La4Cr4SeS (C2/m)

La4Cr4SeS was derived from La2Al2Se (R-3m; itself a constructed crystal) by replacing 50% of the Se by S in an ordered pattern, then replacing Al by Cr.

How was it computed?
We optimised the atoms and lattice with plane-wave r2SCAN, keeping the symmetry. For comparison we relaxed it with the hybrid HSE06.

Computing times, on virtual CPUs of a shared AMD EPYC server
Method | k-points | One run
r2SCAN | 7×4×7 | 2.1 min on 1 CPU
r2SCAN+rVV10 | 7×4×7 | 60 s on 1 CPU
HSE06 | 7×4×7 | 69 s on 8 CPUs
HISS+SOC | 7×4×7 | 9.7 min on 16 CPUs
One run is the wall time to compute the 10-atom cell from scratch, at fixed geometry with those k-points, plus any analysis of its bands, orbitals and charges, which differs between methods.

The cell's proportions changed by 25% as it relaxed. The properties listed below are for a state without spin. A further run found that under PBEsol a magnetic state lies lower, so the missing moment comes from the set-up and isn't that functional's prediction. Bulk La4Cr4SeS was computed without spin, since parallel spins gain little or nothing in it. At its relaxed geometry under PBEsol, an antiparallel start keeps its moments and ends about 20 meV per magnetic atom lower, so the moment, gap and stability given are not the ground state's. The formation energy's elemental references include the S8 molecule. HSE06 tends to make a metal's bands too wide and its moments too large, so a GGA is often nearer to measurement. The density of states is a broadened average over interpolated bands, and can be 20% or more from the value at the Fermi level itself.

Where are the atoms?
The crystal is monoclinic (C2/m). Its primitive cell in JSON:
{"lattice_angstrom": [[-3.9327, 0.0, 0.0], [0.0, -6.8134, -0.0029], [1.9664, 1.1394, 8.7481]], "species": ["Cr", "Cr", "Cr", "Cr", "S", "Se", "La", "La", "La", "La"], "fractional": [[0.2503, 0.0838, 0.5007], [0.7504, 0.5823, 0.5007], [0.7497, 0.9162, 0.4993], [0.2496, 0.4177, 0.4993], [0.0, 0.0, 0.0], [0.5, 0.5, 0.0], [0.1173, 0.7099, 0.2346], [0.6148, 0.2007, 0.2297], [0.8827, 0.2901, 0.7654], [0.3852, 0.7993, 0.7703]]}

What does the calculation predict?
Method | Formation energy (eV/atom) | Volume per atom (Å³) | Density of states at E_F (states/eV per atom)
r2SCAN | −0.382 | 23.44 | 0.71
HSE06 | 0.006 | 22.99 | 0.44

It has no band gap in r2SCAN, and the states at the Fermi level are mainly Cr d and La d. It has none in HSE06 or HISS+SOC either. PBEsol in a DFT program disagrees on the density of states at E_F, giving 0.91 states/eV per atom. The machine-learned potential SevenNet-l3i5 has no result, as it relaxes the crystal to another structure.

What is known of its stability?
At 0 K, r2SCAN finds it unstable, with imaginary vibration at the zone centre (down to 39i cm⁻¹), though PBEsol in a DFT program finds no imaginary vibration at the zone centre.